Relaxed crystal structures

Li16Tl15Zn16AuS32 (P1), relaxed in r2SCAN:
{"group": "P1", "cell": {"a": 13.356, "b": 11.24, "c": 11.227, "alpha": 90.36, "beta": 88.41, "gamma": 88.14}, "sites": [["Li", "1a", 0, 0, 0], ["Li", "1a", 0.4984, 0.0172, 0.2672], ["Li", "1a", -0.015, 0, 0.4994], ["Li", "1a", 0.4914, 0.0239, 0.7689], ["Li", "1a", -0.0001, 0.2471, 0.7482], ["Li", "1a", 0.5067, 0.2685, 0.0193], ["Li", "1a", -0.0019, 0.2502, 0.2497], ["Li", "1a", 0.4898, 0.2717, 0.5194], ["Li", "1a", -0.0024, 0.503, 0.4988], ["Li", "1a", 0.5082, 0.5201, 0.7672], ["Li", "1a", 0.0139, 0.498, 0.0002], ["Li", "1a", 0.5081, 0.521, 0.2633], ["Li", "1a", -0.0016, 0.7524, 0.2491], ["Li", "1a", 0.4975, 0.7676, 0.516], ["Li", "1a", -0.0043, 0.7501, 0.7519], ["Li", "1a", 0.506, 0.7707, 0.0139], ["Au", "1a", 0.2415, 0.2444, 0.7595], ["Tl", "1a", 0.7509, 0.1219, 0.1377], ["Tl", "1a", 0.2361, 0.1093, 0.3741], ["Tl", "1a", 0.7429, 0.1523, 0.6227], ["Tl", "1a", 0.247, 0.4256, 0.5735], ["Tl", "1a", 0.7582, 0.3776, 0.8991], ["Tl", "1a", 0.2537, 0.3537, 0.1169], ["Tl", "1a", 0.7518, 0.3992, 0.3664], ["Tl", "1a", 0.2495, 0.6561, 0.347], ["Tl", "1a", 0.7534, 0.6176, 0.6454], ["Tl", "1a", 0.2597, 0.6166, 0.8765], ["Tl", "1a", 0.755, 0.6548, 0.1259], ["Tl", "1a", 0.2445, 0.8944, 0.0924], ["Tl", "1a", 0.7444, 0.8787, 0.4006], ["Tl", "1a", 0.25, 0.8913, 0.6569], ["Tl", "1a", 0.7459, 0.8988, 0.8694], ["Zn", "1a", -0.0047, -0.0002, 0.7497], ["Zn", "1a", 0.5002, 0.0191, 0.0143], ["Zn", "1a", -0.0055, 0.0007, 0.2505], ["Zn", "1a", 0.4913, 0.0135, 0.5131], ["Zn", "1a", -0.0051, 0.2507, 0.4977], ["Zn", "1a", 0.5007, 0.2731, 0.7711], ["Zn", "1a", 0.0076, 0.2437, 0.0001], ["Zn", "1a", 0.5045, 0.2671, 0.2664], ["Zn", "1a", 0.0039, 0.5024, 0.2485], ["Zn", "1a", 0.5046, 0.519, 0.5139], ["Zn", "1a", 0.0076, 0.4992, 0.7457], ["Zn", "1a", 0.5142, 0.5208, 0.0178], ["Zn", "1a", 0.0025, 0.7486, -0.0001], ["Zn", "1a", 0.5039, 0.7696, 0.264], ["Zn", "1a", -0.0049, 0.7528, 0.5003], ["Zn", "1a", 0.5032, 0.7679, 0.7659], ["S", "1a", 0.0965, 0.8721, 0.8712], ["S", "1a", 0.403, 0.8942, 0.8934], ["S", "1a", 0.6024, 0.8937, 0.1385], ["S", "1a", 0.899, 0.8777, 0.1248], ["S", "1a", 0.0923, 0.876, 0.3741], ["S", "1a", 0.3971, 0.8928, 0.3915], ["S", "1a", 0.5926, 0.898, 0.6375], ["S", "1a", 0.8927, 0.8762, 0.6316], ["S", "1a", 0.0893, 0.1158, 0.6152], ["S", "1a", 0.3882, 0.1584, 0.6586], ["S", "1a", 0.6004, 0.1391, 0.8861], ["S", "1a", 0.9012, 0.1313, 0.8811], ["S", "1a", 0.0996, 0.1184, 0.127], ["S", "1a", 0.4052, 0.1474, 0.145], ["S", "1a", 0.5923, 0.1378, 0.3987], ["S", "1a", 0.8927, 0.1324, 0.3744], ["S", "1a", 0.0966, 0.371, 0.3729], ["S", "1a", 0.4073, 0.4021, 0.3859], ["S", "1a", 0.6004, 0.3873, 0.6365], ["S", "1a", 0.9023, 0.381, 0.6315], ["S", "1a", 0.1133, 0.3597, 0.8661], ["S", "1a", 0.4118, 0.4047, 0.9029], ["S", "1a", 0.6098, 0.3873, 0.1413], ["S", "1a", 0.9093, 0.3796, 0.1212], ["S", "1a", 0.1038, 0.6251, 0.1239], ["S", "1a", 0.41, 0.6482, 0.1404], ["S", "1a", 0.6037, 0.6439, 0.3893], ["S", "1a", 0.8996, 0.6288, 0.375], ["S", "1a", 0.097, 0.6292, 0.6207], ["S", "1a", 0.4053, 0.6445, 0.646], ["S", "1a", 0.6095, 0.6446, 0.8858], ["S", "1a", 0.9086, 0.6185, 0.8803]]}

Li16Tl15CuZn16S32 (P1), relaxed in r2SCANh:
{"group": "P1", "cell": {"a": 13.365, "b": 11.204, "c": 11.204, "alpha": 89.46, "beta": 90.28, "gamma": 90.27}, "sites": [["Li", "1a", 0, 0, 0], ["Li", "1a", 0.5, -0.0037, 0.2488], ["Li", "1a", -0.0057, 0.0007, 0.5004], ["Li", "1a", 0.4949, -0.0042, 0.7461], ["Li", "1a", -0.0002, 0.2509, 0.7517], ["Li", "1a", 0.5201, 0.2474, -0.0022], ["Li", "1a", -0.0031, 0.2485, 0.2494], ["Li", "1a", 0.4949, 0.247, 0.4966], ["Li", "1a", -0.0045, 0.5004, 0.5006], ["Li", "1a", 0.5004, 0.4981, 0.7463], ["Li", "1a", -0.003, 0.5003, 0.0004], ["Li", "1a", 0.4933, 0.4996, 0.25], ["Li", "1a", -0.0046, 0.7515, 0.2521], ["Li", "1a", 0.4942, 0.7484, 0.4988], ["Li", "1a", -0.0059, 0.7487, 0.7496], ["Li", "1a", 0.4949, 0.7465, -0.0026], ["Cu", "1a", 0.335, 0.2498, 1], ["Tl", "1a", 0.7536, 0.1022, 0.1074], ["Tl", "1a", 0.2422, 0.1121, 0.3685], ["Tl", "1a", 0.7493, 0.1423, 0.6419], ["Tl", "1a", 0.2411, 0.3492, 0.632], ["Tl", "1a", 0.7531, 0.3937, 0.893], ["Tl", "1a", 0.2362, 0.4074, 0.1565], ["Tl", "1a", 0.7474, 0.355, 0.3568], ["Tl", "1a", 0.2441, 0.6496, 0.3996], ["Tl", "1a", 0.7451, 0.6041, 0.6045], ["Tl", "1a", 0.2423, 0.6192, 0.8607], ["Tl", "1a", 0.7445, 0.6436, 0.1443], ["Tl", "1a", 0.2411, 0.8813, 0.099], ["Tl", "1a", 0.7456, 0.89, 0.3949], ["Tl", "1a", 0.2457, 0.9039, 0.6528], ["Tl", "1a", 0.7464, 0.8551, 0.8545], ["Zn", "1a", -0.0042, 0.0011, 0.7517], ["Zn", "1a", 0.4963, -0.0058, -0.0079], ["Zn", "1a", -0.0048, 0.0002, 0.2496], ["Zn", "1a", 0.4952, -0.0015, 0.4979], ["Zn", "1a", -0.0073, 0.2493, 0.4989], ["Zn", "1a", 0.4963, 0.2432, 0.7462], ["Zn", "1a", 0.0021, 0.2498, 0.0002], ["Zn", "1a", 0.4957, 0.2512, 0.2497], ["Zn", "1a", -0.0089, 0.5009, 0.2511], ["Zn", "1a", 0.4921, 0.4962, 0.4974], ["Zn", "1a", -0.0048, 0.4991, 0.7506], ["Zn", "1a", 0.4959, 0.5011, 0.003], ["Zn", "1a", -0.0075, 0.7486, -0.0004], ["Zn", "1a", 0.4918, 0.7489, 0.2485], ["Zn", "1a", -0.0062, 0.7516, 0.5021], ["Zn", "1a", 0.495, 0.7457, 0.7471], ["S", "1a", 0.0932, 0.8718, 0.8753], ["S", "1a", 0.3963, 0.8699, 0.8707], ["S", "1a", 0.5933, 0.8726, 0.1223], ["S", "1a", 0.8956, 0.8748, 0.124], ["S", "1a", 0.0931, 0.8764, 0.3773], ["S", "1a", 0.3956, 0.8752, 0.3722], ["S", "1a", 0.5947, 0.8725, 0.623], ["S", "1a", 0.8948, 0.876, 0.6263], ["S", "1a", 0.0933, 0.1259, 0.6234], ["S", "1a", 0.3962, 0.1217, 0.6216], ["S", "1a", 0.5975, 0.1187, 0.8694], ["S", "1a", 0.899, 0.1258, 0.8762], ["S", "1a", 0.0971, 0.1238, 0.1282], ["S", "1a", 0.3975, 0.1196, 0.122], ["S", "1a", 0.5947, 0.1242, 0.3721], ["S", "1a", 0.894, 0.124, 0.3733], ["S", "1a", 0.0922, 0.3764, 0.3757], ["S", "1a", 0.3941, 0.3709, 0.3717], ["S", "1a", 0.5935, 0.3714, 0.6226], ["S", "1a", 0.8956, 0.3736, 0.6252], ["S", "1a", 0.0971, 0.3786, 0.8751], ["S", "1a", 0.3977, 0.3731, 0.8711], ["S", "1a", 0.5966, 0.3774, 0.1274], ["S", "1a", 0.8972, 0.3727, 0.1233], ["S", "1a", 0.0922, 0.6265, 0.1277], ["S", "1a", 0.3941, 0.6228, 0.1225], ["S", "1a", 0.5921, 0.6239, 0.3741], ["S", "1a", 0.8939, 0.6259, 0.3763], ["S", "1a", 0.0931, 0.6259, 0.626], ["S", "1a", 0.3958, 0.6202, 0.624], ["S", "1a", 0.5947, 0.6218, 0.8745], ["S", "1a", 0.8941, 0.6229, 0.8743]]}

Li16Tl15CuZn16S32 (P1), no spin, relaxed in r2SCANh:
{"group": "P1", "cell": {"a": 13.281, "b": 11.229, "c": 11.207, "alpha": 90.55, "beta": 88.63, "gamma": 88.45}, "sites": [["Li", "1a", 0, 0, 0], ["Li", "1a", 0.4981, 0.0168, 0.2644], ["Li", "1a", -0.0096, 0.0012, 0.4991], ["Li", "1a", 0.4845, 0.0242, 0.7641], ["Li", "1a", -0.0055, 0.2484, 0.7473], ["Li", "1a", 0.5029, 0.2678, 0.0141], ["Li", "1a", 0, 0.2509, 0.2478], ["Li", "1a", 0.4869, 0.2713, 0.515], ["Li", "1a", -0.0016, 0.5043, 0.4971], ["Li", "1a", 0.5043, 0.5187, 0.7634], ["Li", "1a", 0.0158, 0.4949, -0.0053], ["Li", "1a", 0.5052, 0.521, 0.2592], ["Li", "1a", -0.0007, 0.7529, 0.2479], ["Li", "1a", 0.497, 0.7691, 0.5118], ["Li", "1a", -0.0031, 0.7489, 0.7504], ["Li", "1a", 0.5043, 0.7698, 0.0099], ["Cu", "1a", 0.2152, 0.2207, 0.7195], ["Tl", "1a", 0.7507, 0.1187, 0.1424], ["Tl", "1a", 0.2411, 0.1142, 0.3671], ["Tl", "1a", 0.7399, 0.1564, 0.616], ["Tl", "1a", 0.2495, 0.4202, 0.5811], ["Tl", "1a", 0.7557, 0.3729, 0.9012], ["Tl", "1a", 0.2521, 0.3548, 0.1109], ["Tl", "1a", 0.751, 0.4038, 0.3618], ["Tl", "1a", 0.2493, 0.6509, 0.3441], ["Tl", "1a", 0.7538, 0.6145, 0.65], ["Tl", "1a", 0.2572, 0.6183, 0.8777], ["Tl", "1a", 0.7536, 0.6578, 0.1193], ["Tl", "1a", 0.2453, 0.8946, 0.0926], ["Tl", "1a", 0.7434, 0.8755, 0.4043], ["Tl", "1a", 0.2475, 0.8761, 0.6436], ["Tl", "1a", 0.7425, 0.9057, 0.8615], ["Zn", "1a", -0.0025, -0.0002, 0.7521], ["Zn", "1a", 0.4986, 0.0181, 0.01], ["Zn", "1a", -0.0031, 0.001, 0.25], ["Zn", "1a", 0.4849, 0.02, 0.5142], ["Zn", "1a", -0.0026, 0.2547, 0.496], ["Zn", "1a", 0.4937, 0.2709, 0.7646], ["Zn", "1a", 0.0109, 0.2451, -0.0048], ["Zn", "1a", 0.5025, 0.2673, 0.2631], ["Zn", "1a", 0.0039, 0.5028, 0.246], ["Zn", "1a", 0.5037, 0.5191, 0.5096], ["Zn", "1a", 0.0104, 0.4963, 0.7459], ["Zn", "1a", 0.51, 0.519, 0.0128], ["Zn", "1a", 0.0014, 0.7488, -0.0018], ["Zn", "1a", 0.5023, 0.7699, 0.2603], ["Zn", "1a", -0.0027, 0.7527, 0.4987], ["Zn", "1a", 0.5022, 0.768, 0.7622], ["S", "1a", 0.0976, 0.872, 0.8713], ["S", "1a", 0.4006, 0.8921, 0.8897], ["S", "1a", 0.6013, 0.8937, 0.1346], ["S", "1a", 0.8992, 0.8782, 0.1247], ["S", "1a", 0.0951, 0.8765, 0.3736], ["S", "1a", 0.3959, 0.8931, 0.3878], ["S", "1a", 0.5903, 0.8999, 0.6344], ["S", "1a", 0.8966, 0.878, 0.6297], ["S", "1a", 0.0944, 0.1206, 0.6189], ["S", "1a", 0.3809, 0.1575, 0.6506], ["S", "1a", 0.5963, 0.1397, 0.8807], ["S", "1a", 0.9009, 0.13, 0.8801], ["S", "1a", 0.1011, 0.1193, 0.1251], ["S", "1a", 0.403, 0.146, 0.1413], ["S", "1a", 0.591, 0.1392, 0.3948], ["S", "1a", 0.8966, 0.1323, 0.3755], ["S", "1a", 0.0991, 0.3738, 0.3719], ["S", "1a", 0.4035, 0.4023, 0.3828], ["S", "1a", 0.5972, 0.3869, 0.6335], ["S", "1a", 0.9018, 0.3817, 0.628], ["S", "1a", 0.1166, 0.3559, 0.8571], ["S", "1a", 0.4058, 0.4021, 0.8966], ["S", "1a", 0.6063, 0.3876, 0.1368], ["S", "1a", 0.9104, 0.3782, 0.1185], ["S", "1a", 0.1035, 0.6254, 0.1213], ["S", "1a", 0.4074, 0.6473, 0.1359], ["S", "1a", 0.6025, 0.6441, 0.3851], ["S", "1a", 0.9002, 0.6293, 0.3734], ["S", "1a", 0.0995, 0.6282, 0.6196], ["S", "1a", 0.4036, 0.6441, 0.6408], ["S", "1a", 0.6068, 0.6428, 0.8824], ["S", "1a", 0.9084, 0.6175, 0.8773]]}

Li16Tl15AgZn16S32 (P1), relaxed in r2SCANh:
{"group": "P1", "cell": {"a": 13.326, "b": 11.213, "c": 11.204, "alpha": 89.42, "beta": 89.61, "gamma": 90.75}, "sites": [["Li", "1a", 0, 0, 0], ["Li", "1a", 0.5001, -0.0108, 0.2549], ["Li", "1a", -0.0051, -0.0036, 0.4996], ["Li", "1a", 0.4944, -0.01, 0.7549], ["Li", "1a", -0.0045, 0.2458, 0.7502], ["Li", "1a", 0.4972, 0.2387, 0.0053], ["Li", "1a", 0, 0.2496, 0.2501], ["Li", "1a", 0.4957, 0.2398, 0.5047], ["Li", "1a", -0.0075, 0.4993, 0.5037], ["Li", "1a", 0.4892, 0.4876, 0.7554], ["Li", "1a", -0.0055, 0.4965, 0.0008], ["Li", "1a", 0.496, 0.492, 0.2562], ["Li", "1a", -0.0046, 0.7476, 0.2515], ["Li", "1a", 0.4954, 0.7416, 0.5063], ["Li", "1a", -0.0074, 0.7478, 0.7528], ["Li", "1a", 0.4967, 0.7388, 0.004], ["Ag", "1a", 0.259, 0.2186, 1.0036], ["Tl", "1a", 0.7481, 0.1381, 0.1457], ["Tl", "1a", 0.2482, 0.099, 0.376], ["Tl", "1a", 0.7451, 0.1009, 0.6119], ["Tl", "1a", 0.242, 0.3406, 0.6343], ["Tl", "1a", 0.7429, 0.3528, 0.8588], ["Tl", "1a", 0.2434, 0.4126, 0.1773], ["Tl", "1a", 0.7437, 0.3876, 0.3977], ["Tl", "1a", 0.2445, 0.6439, 0.412], ["Tl", "1a", 0.743, 0.6387, 0.6443], ["Tl", "1a", 0.2398, 0.6042, 0.8686], ["Tl", "1a", 0.743, 0.5995, 0.1082], ["Tl", "1a", 0.2442, 0.8636, 0.1063], ["Tl", "1a", 0.7468, 0.8528, 0.3581], ["Tl", "1a", 0.2461, 0.8929, 0.6636], ["Tl", "1a", 0.7471, 0.8886, 0.8962], ["Zn", "1a", -0.0053, -0.0022, 0.7525], ["Zn", "1a", 0.4948, -0.0103, 0.0037], ["Zn", "1a", -0.0014, -0.0032, 0.2499], ["Zn", "1a", 0.4958, -0.0103, 0.504], ["Zn", "1a", -0.008, 0.2462, 0.5003], ["Zn", "1a", 0.4899, 0.2364, 0.7548], ["Zn", "1a", -0.0062, 0.2486, -0.0001], ["Zn", "1a", 0.4944, 0.2423, 0.2566], ["Zn", "1a", -0.0096, 0.4987, 0.2532], ["Zn", "1a", 0.4918, 0.4918, 0.5069], ["Zn", "1a", -0.0093, 0.4961, 0.7511], ["Zn", "1a", 0.4888, 0.488, 0.0059], ["Zn", "1a", -0.0085, 0.7464, 0.0008], ["Zn", "1a", 0.4946, 0.7407, 0.2548], ["Zn", "1a", -0.0074, 0.7489, 0.5032], ["Zn", "1a", 0.4934, 0.7397, 0.756], ["S", "1a", 0.0926, 0.8716, 0.8763], ["S", "1a", 0.3957, 0.863, 0.8812], ["S", "1a", 0.5954, 0.8655, 0.1276], ["S", "1a", 0.8972, 0.8744, 0.1265], ["S", "1a", 0.0947, 0.8727, 0.3759], ["S", "1a", 0.3969, 0.8654, 0.3798], ["S", "1a", 0.5945, 0.8665, 0.6307], ["S", "1a", 0.8938, 0.8727, 0.6277], ["S", "1a", 0.0923, 0.1229, 0.6232], ["S", "1a", 0.3947, 0.1119, 0.6276], ["S", "1a", 0.5934, 0.1168, 0.8776], ["S", "1a", 0.8949, 0.1207, 0.8775], ["S", "1a", 0.0992, 0.1284, 0.1205], ["S", "1a", 0.3976, 0.1114, 0.1325], ["S", "1a", 0.5955, 0.1181, 0.3789], ["S", "1a", 0.8975, 0.1201, 0.3717], ["S", "1a", 0.0908, 0.3773, 0.3792], ["S", "1a", 0.3952, 0.3642, 0.3815], ["S", "1a", 0.59, 0.3663, 0.6319], ["S", "1a", 0.8923, 0.369, 0.6266], ["S", "1a", 0.0928, 0.3741, 0.8734], ["S", "1a", 0.3879, 0.3571, 0.883], ["S", "1a", 0.5922, 0.3677, 0.1282], ["S", "1a", 0.8944, 0.3702, 0.1274], ["S", "1a", 0.0909, 0.6235, 0.1256], ["S", "1a", 0.3948, 0.6162, 0.1309], ["S", "1a", 0.5934, 0.6171, 0.381], ["S", "1a", 0.8927, 0.6234, 0.3783], ["S", "1a", 0.0907, 0.6247, 0.6281], ["S", "1a", 0.3932, 0.6153, 0.6317], ["S", "1a", 0.5902, 0.6109, 0.8788], ["S", "1a", 0.8918, 0.6199, 0.8774]]}

Li16Tl15Zn16MnS32 (P1), relaxed in r2SCANh:
{"group": "P1", "cell": {"a": 13.345, "b": 11.216, "c": 11.215, "alpha": 89.35, "beta": 90.32, "gamma": 90.27}, "sites": [["Li", "1a", 0, 0, 0], ["Li", "1a", 0.4948, -0.0026, 0.2441], ["Li", "1a", -0.0069, -0.0018, 0.4978], ["Li", "1a", 0.4978, -0.005, 0.7455], ["Li", "1a", 0.0001, 0.2478, 0.7493], ["Li", "1a", 0.5101, 0.2472, -0.0025], ["Li", "1a", -0.0022, 0.2496, 0.2497], ["Li", "1a", 0.4964, 0.2463, 0.4952], ["Li", "1a", -0.0041, 0.5004, 0.5012], ["Li", "1a", 0.4948, 0.494, 0.7478], ["Li", "1a", -0.0017, 0.4975, -0.0011], ["Li", "1a", 0.4947, 0.499, 0.2493], ["Li", "1a", -0.0042, 0.7491, 0.2498], ["Li", "1a", 0.4932, 0.7477, 0.498], ["Li", "1a", -0.0067, 0.7484, 0.7505], ["Li", "1a", 0.4966, 0.7448, -0.0036], ["Mn", "1a", 0.2793, 0.1916, 0.9417], ["Tl", "1a", 0.7498, 0.1431, 0.1443], ["Tl", "1a", 0.2421, 0.1053, 0.3667], ["Tl", "1a", 0.7463, 0.1021, 0.603], ["Tl", "1a", 0.2423, 0.3416, 0.6279], ["Tl", "1a", 0.7509, 0.355, 0.8522], ["Tl", "1a", 0.2414, 0.4074, 0.1585], ["Tl", "1a", 0.7447, 0.3952, 0.3944], ["Tl", "1a", 0.2432, 0.6507, 0.4009], ["Tl", "1a", 0.7449, 0.6434, 0.6418], ["Tl", "1a", 0.2423, 0.6159, 0.8565], ["Tl", "1a", 0.7471, 0.603, 0.1029], ["Tl", "1a", 0.2425, 0.8785, 0.0919], ["Tl", "1a", 0.7445, 0.8522, 0.3525], ["Tl", "1a", 0.2463, 0.9085, 0.6595], ["Tl", "1a", 0.7491, 0.8931, 0.8934], ["Zn", "1a", -0.0044, 0, 0.7505], ["Zn", "1a", 0.4964, -0.0036, -0.0066], ["Zn", "1a", -0.0054, -0.0011, 0.2485], ["Zn", "1a", 0.4954, -0.0049, 0.4937], ["Zn", "1a", -0.0082, 0.2486, 0.4973], ["Zn", "1a", 0.4965, 0.2414, 0.7447], ["Zn", "1a", -0.0004, 0.2487, -0.0005], ["Zn", "1a", 0.4941, 0.2522, 0.249], ["Zn", "1a", -0.0079, 0.4998, 0.2506], ["Zn", "1a", 0.4915, 0.4978, 0.4991], ["Zn", "1a", -0.0049, 0.4977, 0.7495], ["Zn", "1a", 0.4941, 0.4966, 0.0009], ["Zn", "1a", -0.0079, 0.7465, -0.0006], ["Zn", "1a", 0.4917, 0.7468, 0.246], ["Zn", "1a", -0.0069, 0.7508, 0.5016], ["Zn", "1a", 0.4957, 0.7454, 0.7475], ["S", "1a", 0.0922, 0.8707, 0.8756], ["S", "1a", 0.3981, 0.8703, 0.8709], ["S", "1a", 0.5927, 0.8724, 0.1217], ["S", "1a", 0.8957, 0.874, 0.1227], ["S", "1a", 0.0925, 0.8748, 0.3757], ["S", "1a", 0.3949, 0.8729, 0.3692], ["S", "1a", 0.5949, 0.8711, 0.6212], ["S", "1a", 0.8944, 0.875, 0.6259], ["S", "1a", 0.0922, 0.1238, 0.6203], ["S", "1a", 0.3981, 0.1191, 0.619], ["S", "1a", 0.5977, 0.12, 0.8701], ["S", "1a", 0.8989, 0.1244, 0.875], ["S", "1a", 0.0977, 0.1245, 0.127], ["S", "1a", 0.3963, 0.1271, 0.1146], ["S", "1a", 0.5932, 0.1227, 0.3686], ["S", "1a", 0.8939, 0.1233, 0.3711], ["S", "1a", 0.0925, 0.3762, 0.3764], ["S", "1a", 0.3943, 0.3718, 0.3727], ["S", "1a", 0.5926, 0.3716, 0.623], ["S", "1a", 0.8958, 0.3722, 0.6247], ["S", "1a", 0.0981, 0.3747, 0.8744], ["S", "1a", 0.3965, 0.363, 0.8757], ["S", "1a", 0.5959, 0.3752, 0.1259], ["S", "1a", 0.8973, 0.3723, 0.1225], ["S", "1a", 0.0926, 0.6245, 0.1262], ["S", "1a", 0.3944, 0.6207, 0.1204], ["S", "1a", 0.5917, 0.6235, 0.3741], ["S", "1a", 0.8942, 0.6248, 0.3755], ["S", "1a", 0.0927, 0.6259, 0.6267], ["S", "1a", 0.3949, 0.6209, 0.625], ["S", "1a", 0.5935, 0.618, 0.8731], ["S", "1a", 0.8942, 0.6201, 0.874]]}

Li16Tl15Zn16PdS32 (P1), relaxed in r2SCANh:
{"group": "P1", "cell": {"a": 13.242, "b": 11.221, "c": 11.22, "alpha": 89.21, "beta": 90.24, "gamma": 90.23}, "sites": [["Li", "1a", 0, 0, 0], ["Li", "1a", 0.488, -0.0025, 0.2466], ["Li", "1a", -0.0082, -0.0039, 0.4996], ["Li", "1a", 0.4918, -0.0061, 0.7485], ["Li", "1a", -0.0004, 0.244, 0.7533], ["Li", "1a", 0.4974, 0.2451, -0.0004], ["Li", "1a", -0.0012, 0.2493, 0.2506], ["Li", "1a", 0.494, 0.2443, 0.4996], ["Li", "1a", -0.0081, 0.4988, 0.5049], ["Li", "1a", 0.4878, 0.492, 0.7518], ["Li", "1a", -0.0005, 0.4944, 0.0028], ["Li", "1a", 0.493, 0.4979, 0.2523], ["Li", "1a", -0.0084, 0.7488, 0.2521], ["Li", "1a", 0.4919, 0.7464, 0.5009], ["Li", "1a", -0.0082, 0.7461, 0.7525], ["Li", "1a", 0.4947, 0.745, -0.0012], ["Pd", "1a", 0.2553, 0.2423, 0.9967], ["Tl", "1a", 0.7441, 0.1413, 0.146], ["Tl", "1a", 0.2413, 0.111, 0.3711], ["Tl", "1a", 0.7423, 0.1003, 0.6076], ["Tl", "1a", 0.2404, 0.3452, 0.6306], ["Tl", "1a", 0.7439, 0.3529, 0.855], ["Tl", "1a", 0.2408, 0.4176, 0.1724], ["Tl", "1a", 0.7412, 0.3922, 0.3968], ["Tl", "1a", 0.2415, 0.647, 0.4017], ["Tl", "1a", 0.7425, 0.6411, 0.6456], ["Tl", "1a", 0.2415, 0.6162, 0.866], ["Tl", "1a", 0.7434, 0.598, 0.1028], ["Tl", "1a", 0.2406, 0.8761, 0.1005], ["Tl", "1a", 0.7422, 0.8535, 0.3545], ["Tl", "1a", 0.243, 0.8993, 0.6546], ["Tl", "1a", 0.7432, 0.8947, 0.8985], ["Zn", "1a", -0.0074, -0.0028, 0.7521], ["Zn", "1a", 0.4859, -0.0023, -0.0037], ["Zn", "1a", -0.004, -0.0022, 0.2495], ["Zn", "1a", 0.4915, -0.0061, 0.4969], ["Zn", "1a", -0.0106, 0.246, 0.5011], ["Zn", "1a", 0.4861, 0.24, 0.7502], ["Zn", "1a", -0.0066, 0.2469, 0.0016], ["Zn", "1a", 0.4869, 0.2493, 0.25], ["Zn", "1a", -0.0107, 0.4991, 0.2539], ["Zn", "1a", 0.4904, 0.4969, 0.5035], ["Zn", "1a", -0.0039, 0.4944, 0.7522], ["Zn", "1a", 0.4867, 0.4934, 0.0021], ["Zn", "1a", -0.0105, 0.7464, 0.0009], ["Zn", "1a", 0.491, 0.7469, 0.2492], ["Zn", "1a", -0.0093, 0.7487, 0.5034], ["Zn", "1a", 0.4918, 0.7444, 0.7505], ["S", "1a", 0.0909, 0.8697, 0.8766], ["S", "1a", 0.3919, 0.8676, 0.8733], ["S", "1a", 0.5882, 0.8754, 0.1234], ["S", "1a", 0.8945, 0.8765, 0.1244], ["S", "1a", 0.0919, 0.8726, 0.3773], ["S", "1a", 0.3916, 0.8705, 0.3729], ["S", "1a", 0.592, 0.8708, 0.625], ["S", "1a", 0.8914, 0.8725, 0.6273], ["S", "1a", 0.0908, 0.1208, 0.6235], ["S", "1a", 0.3918, 0.1171, 0.6207], ["S", "1a", 0.5902, 0.1195, 0.8739], ["S", "1a", 0.8941, 0.1219, 0.8766], ["S", "1a", 0.1007, 0.1274, 0.1224], ["S", "1a", 0.3849, 0.1267, 0.1177], ["S", "1a", 0.5888, 0.1214, 0.3702], ["S", "1a", 0.8943, 0.1215, 0.3706], ["S", "1a", 0.0888, 0.3748, 0.3814], ["S", "1a", 0.3926, 0.3712, 0.3784], ["S", "1a", 0.5881, 0.3688, 0.6294], ["S", "1a", 0.8943, 0.3697, 0.6307], ["S", "1a", 0.1008, 0.3663, 0.881], ["S", "1a", 0.3849, 0.3615, 0.8795], ["S", "1a", 0.5898, 0.3718, 0.1264], ["S", "1a", 0.8941, 0.3714, 0.1259], ["S", "1a", 0.0889, 0.6256, 0.1288], ["S", "1a", 0.3928, 0.6223, 0.124], ["S", "1a", 0.591, 0.622, 0.377], ["S", "1a", 0.8905, 0.6235, 0.3785], ["S", "1a", 0.0919, 0.6236, 0.6285], ["S", "1a", 0.3915, 0.6205, 0.627], ["S", "1a", 0.5888, 0.6149, 0.8757], ["S", "1a", 0.8947, 0.6154, 0.8764]]}
